Relaxed surfaces of Ge2Al2O7 (P2/m)

Miller indices refer to the conventional cell with roughly a = 9.9 Å, b = 2.9 Å, c = 14.8 Å, beta = 90.6°. A slab's termination, or an adsorbate's site, needn't be the most stable one. Unless it was free, the lattice is the bulk crystal's, which may come from another functional.

A (103) slab (24 Al, 24 Ge and 84 O atoms), relaxed in r2SCAN:
132
Lattice="2.8923 0 0 0 33.3882 0 0 0 29.4237" pbc="T T F"
O 0 1.571 6.891
Al 1.446 1.534 7.716
O 0 7.621 7.651
O 1.446 27.534 8.273
O 1.446 5.376 8.4
Ge 1.446 7.239 8.634
Al 0 4.308 8.748
O 0 13.745 8.668
O 1.446 3.042 8.813
O 1.446 0.244 9.02
Al 0 27.537 9.095
O 1.446 9.228 9.245
O 1.446 11.564 9.42
Ge 0 10.356 9.545
O 0 20.033 9.478
Ge 1.446 13.547 9.724
O 0 31.486 9.768
O 0 6.992 10.056
O 1.446 15.55 10.079
O 0 29.128 10.104
Al 1.446 30.398 10.073
Ge 0 33.332 10.177
O 1.446 17.879 10.257
Ge 0 16.672 10.44
O 0 26.239 10.415
Ge 1.446 19.82 10.513
O 0 4.213 10.63
O 0 1.702 10.73
Al 1.446 2.821 10.766
O 1.446 21.801 10.908
O 0 13.326 11.075
O 1.446 24.115 11.159
Ge 0 22.9 11.333
Al 0 5.87 11.388
O 0 10.283 11.386
O 1.446 32.961 11.436
Ge 1.446 26.019 11.609
O 0 19.633 11.881
O 1.446 27.798 11.996
O 1.446 30.262 11.956
Al 0 28.897 12.059
O 0 16.579 12.238
O 1.446 5.931 12.381
Al 1.446 10.486 12.354
O 1.446 2.954 12.649
O 0 25.663 12.81
Al 1.446 31.859 12.791
Al 0 13.377 12.904
O 1.446 12.065 13.129
O 1.446 14.527 13.128
O 0 22.703 13.12
Ge 1.446 16.318 13.444
O 1.446 9.148 13.479
Al 0 3.054 13.598
O 1.446 18.193 13.698
Ge 0 19.413 13.715
O 0 31.993 13.745
O 0 28.946 13.928
O 1.446 20.622 13.953
Al 1.446 5.935 14.261
O 0 4.635 14.425
O 0 7.091 14.409
Ge 1.446 22.484 14.363
O 1.446 24.368 14.637
Ge 0 8.9 14.712
O 0 16.119 14.669
Ge 0 25.594 14.712
O 0 1.68 14.755
O 1.446 26.82 14.787
O 0 10.708 15.014
O 0 13.165 14.999
Ge 1.446 28.704 15.061
Al 1.446 11.865 15.163
O 0 22.242 15.496
O 1.446 30.566 15.471
O 0 19.195 15.679
Ge 0 31.775 15.709
O 1.446 32.995 15.725
Al 0 14.745 15.826
O 1.446 8.651 15.945
Ge 1.446 1.482 15.98
O 1.446 3.272 16.296
O 1.446 5.734 16.295
O 0 28.484 16.304
Al 0 4.422 16.519
Al 1.446 19.329 16.633
O 0 25.524 16.613
O 1.446 14.846 16.774
O 1.446 11.869 17.043
Al 1.446 7.313 17.07
O 0 1.22 17.186
Al 0 22.29 17.365
O 1.446 23.39 17.428
O 1.446 20.926 17.467
O 0 31.555 17.543
Ge 1.446 25.168 17.815
O 0 7.517 18.038
Al 0 11.93 18.036
O 1.446 18.226 17.988
Ge 0 28.287 18.091
O 0 4.473 18.349
O 1.446 27.073 18.265
O 1.446 29.387 18.515
Al 1.446 14.979 18.658
O 0 16.097 18.694
O 0 13.586 18.794
Ge 1.446 31.368 18.91
Ge 0 1.128 18.984
O 0 24.949 19.008
Ge 0 17.855 19.246
O 1.446 33.309 19.166
O 1.446 2.249 19.345
O 0 22.059 19.319
O 0 10.807 19.368
Al 1.446 20.79 19.351
Ge 1.446 4.252 19.7
O 0 19.701 19.656
Ge 0 7.443 19.879
O 0 31.155 19.945
O 1.446 6.236 20.004
O 1.446 8.572 20.179
Al 0 23.651 20.328
O 1.446 17.555 20.403
O 1.446 14.757 20.61
Al 0 13.491 20.675
O 0 4.054 20.756
Ge 1.446 10.561 20.79
O 1.446 12.423 21.023
O 1.446 23.654 21.15
Al 1.446 16.266 21.708
O 0 10.178 21.773
O 0 16.229 22.533

A (101) slab (16 Al, 16 Ge and 56 O atoms), relaxed in r2SCAN:
88
Lattice="2.8923 0 0 0 17.884 0 0 0 32.2956" pbc="T T F"
O 1.446 7.539 6.807
O 1.446 13.793 7.412
Ge 0 8.185 7.693
Al 0 13.383 8.128
O 1.446 9.324 8.361
O 0 11.601 8.623
O 0 7.005 9.173
Ge 1.446 10.815 9.541
O 0 3.031 9.793
O 0 14.287 9.784
Ge 1.446 6.531 10.34
Al 1.446 15.401 10.371
Al 1.446 2.63 10.537
O 0 9.974 10.488
O 0 16.511 10.648
O 1.446 12.195 10.762
O 1.446 0.878 11.031
O 0 5.62 11.069
O 1.446 7.982 11.379
Al 0 13.103 11.376
Ge 0 0.05 11.894
O 1.446 14.372 11.954
Ge 0 9.043 12.08
O 1.446 3.475 12.22
Al 0 4.615 12.739
O 1.446 9.992 12.773
O 1.446 17.01 12.814
O 0 12.258 13.044
O 0 1.337 13.217
O 1.446 5.64 13.343
Al 1.446 15.382 13.431
O 0 7.909 13.583
Al 1.446 2.29 13.818
Ge 1.446 11.501 13.96
O 0 3.542 14.386
O 0 15.078 14.352
Ge 1.446 7.074 14.47
O 0 10.719 14.909
O 1.446 12.996 15.152
O 1.446 1.443 15.53
O 0 6.287 15.461
O 1.446 8.556 15.696
Al 0 4.541 15.878
Ge 0 13.948 15.913
Al 0 1.069 16.418
Ge 0 9.545 16.383
O 1.446 14.938 16.6
O 1.446 4.166 16.766
O 0 17.207 16.834
O 1.446 10.497 17.144
O 0 12.775 17.386
Ge 1.446 16.419 17.826
O 0 2.068 17.91
O 0 8.415 17.944
Ge 1.446 11.992 18.336
Al 1.446 3.32 18.477
O 0 15.585 18.712
Al 1.446 8.112 18.864
O 1.446 17.853 18.953
O 0 4.273 19.079
O 0 11.236 19.252
O 1.446 6.483 19.482
O 1.446 13.502 19.523
Al 0 0.995 19.556
O 1.446 2.135 20.076
Ge 0 14.45 20.216
O 1.446 9.122 20.341
Ge 0 5.56 20.402
Al 0 10.391 20.92
O 1.446 15.512 20.917
O 0 17.874 21.227
O 1.446 4.732 21.265
O 1.446 11.298 21.534
O 0 6.983 21.648
Al 1.446 2.98 21.759
O 0 13.519 21.808
Al 1.446 8.092 21.924
Ge 1.446 16.963 21.956
O 0 2.579 22.503
O 0 9.207 22.511
Ge 1.446 12.679 22.754
O 0 16.489 23.123
O 0 11.892 23.673
O 1.446 14.17 23.935
Al 0 10.111 24.168
Ge 0 15.308 24.603
O 1.446 9.701 24.884
O 1.446 15.955 25.488

A (001) slab (8 Al, 8 Ge and 28 O atoms), relaxed in r2SCAN with the first 21 atoms held:
44
Lattice="2.8923 0 0 0 9.9202 0 0 0 29.3104" pbc="T T F"
O 1.446 9.618 11.363
Al 1.446 2.832 11.681
O 1.446 6.224 11.822
O 0 1.765 12.093
Ge 0 0 12.588
O 0 8.155 13.083
O 1.446 3.696 13.354
Al 1.446 7.088 13.496
O 1.446 0.303 13.813
Al 0 4.175 14.194
O 0 5.974 14.213
O 1.446 7.795 15.396
Al 1.446 9.578 15.451
O 0 3.479 15.833
Al 0 6.672 16.101
O 0 0.215 16.238
O 1.446 5.587 16.47
Ge 1.446 3.851 17.053
O 1.446 2.017 17.576
O 0 7.498 17.782
Ge 0 0.899 18.041
O 0 5.936 6.958
Ge 1.446 5.536 7.845
O 1.446 3.777 8.19
O 0 9.688 8.854
Al 0 3.006 9.188
O 1.446 6.124 9.488
Al 1.446 0.124 9.636
O 1.446 2.006 9.77
O 0 3.955 10.789
Al 0 5.856 10.82
O 0 4.16 18.213
O 1.446 9.646 18.365
Ge 1.446 7.857 18.932
O 1.446 6.053 19.625
O 0 1.531 19.791
Ge 0 4.824 19.898
O 0 8.2 20.094
O 1.446 3.9 20.561
Ge 1.446 1.822 21.159
O 1.446 0.012 21.672
Ge 0 8.657 21.886
O 0 2.265 22.117
O 1.446 7.707 22.47

A (102) slab (16 Al, 16 Ge and 56 O atoms), relaxed in r2SCAN with the first 36 atoms held:
88
Lattice="2.8923 0 0 0 24.8776 0 0 0 27.9071" pbc="T T F"
O 0 16.011 11.239
O 1.446 20.548 11.374
Ge 1.446 22.354 12.048
Al 1.446 6.927 12.136
Al 0 14.479 12.146
O 1.446 24.155 12.669
O 0 3.87 12.78
O 1.446 11.423 12.842
O 0 18.88 12.848
Ge 0 0.456 12.974
O 0 6.91 13.1
O 1.446 14.366 13.107
O 0 21.92 13.168
O 1.446 1.635 13.279
Al 0 11.31 13.802
Al 1.446 18.862 13.812
Ge 1.446 3.436 13.9
O 1.446 5.242 14.574
O 0 9.779 14.709
O 1.446 17.372 14.749
O 0 0 14.808
O 0 12.747 14.884
O 1.446 20.266 14.914
Ge 0 6.391 14.957
Al 1.446 14.07 14.967
Al 0 21.588 15.012
O 0 3.039 15.065
O 1.446 7.568 15.246
O 0 15.174 15.267
O 1.446 22.68 15.359
Ge 1.446 9.354 15.912
Ge 0 16.889 15.915
Ge 1.446 24.424 15.918
O 1.446 11.098 16.471
O 1.446 1.333 16.584
O 0 18.604 16.563
O 0 11.09 6.931
O 1.446 3.488 6.963
Al 1.446 10.892 7.734
Al 0 3.322 7.773
O 1.446 22.238 8.529
O 0 1.831 8.849
O 1.446 9.385 8.777
O 0 16.872 8.888
O 0 4.733 9.038
O 0 7.119 9.134
O 1.446 12.202 9.075
Ge 0 23.203 9.093
Al 1.446 5.972 9.226
Al 0 13.425 9.292
O 1.446 14.57 9.261
O 1.446 24.49 9.252
Ge 1.446 16.349 9.806
Ge 0 8.863 9.858
Ge 1.446 1.368 9.977
O 1.446 18.379 10.509
O 1.446 3.076 10.664
O 0 10.512 10.714
Al 0 4.125 10.921
O 0 22.716 10.886
O 1.446 8.285 11.033
Al 1.446 11.594 10.984
O 0 0.872 11.137
O 1.446 5.513 11.056
O 0 13.001 11.092
Ge 0 19.34 11.086
Al 1.446 19.748 16.709
Ge 0 2.526 16.772
O 0 5.845 16.774
Al 0 12.272 16.829
O 1.446 13.515 16.882
O 0 20.971 16.947
O 1.446 16.444 17.047
O 0 8.879 17.055
O 0 24.02 17.087
O 1.446 3.507 17.418
Ge 1.446 5.42 18.077
Al 1.446 14.939 18.105
Al 0 22.48 18.131
O 0 11.813 18.638
O 1.446 7.293 18.765
Ge 0 8.484 18.801
O 0 14.845 18.947
O 1.446 22.351 18.944
O 0 5.049 19.073
O 1.446 9.535 19.426
Ge 1.446 11.442 19.874
O 0 11.406 20.984
